Relaxed structures: GaAs/GaP on AlP(110)

Each layer is strained to the substrate's lattice, and an alloy is one quasirandom cell.

A superlattice of the two layers (As8Ga16P8), relaxed in r2SCAN:
32
Lattice="3.8629 0 0 0 5.463 0 0 0 31.6566" pbc="T T T"
Ga 0 0.052 0.995
As 1.931 4.086 1.018
As 0 1.356 3.05
Ga 1.931 2.775 3.062
Ga 0 0.039 5.093
As 1.931 4.088 5.102
As 0 1.356 7.135
Ga 1.931 2.769 7.141
Ga 0 0.038 9.177
As 1.931 4.088 9.182
As 0 1.358 11.216
Ga 1.931 2.772 11.226
Ga 0 0.045 13.258
As 1.931 4.089 13.27
As 0 1.355 15.302
Ga 1.931 2.785 15.326
P 1.931 4.089 17.281
Ga 0 5.43 17.302
P 0 1.355 19.201
Ga 1.931 2.709 19.191
P 1.931 4.085 21.109
Ga 0 5.446 21.116
P 0 1.355 23.033
Ga 1.931 2.716 23.028
P 1.931 4.086 24.946
Ga 0 5.447 24.951
P 0 1.352 26.871
Ga 1.931 2.713 26.862
P 1.931 4.084 28.777
Ga 0 5.439 28.787
P 0 1.356 30.697
Ga 1.931 2.697 30.677
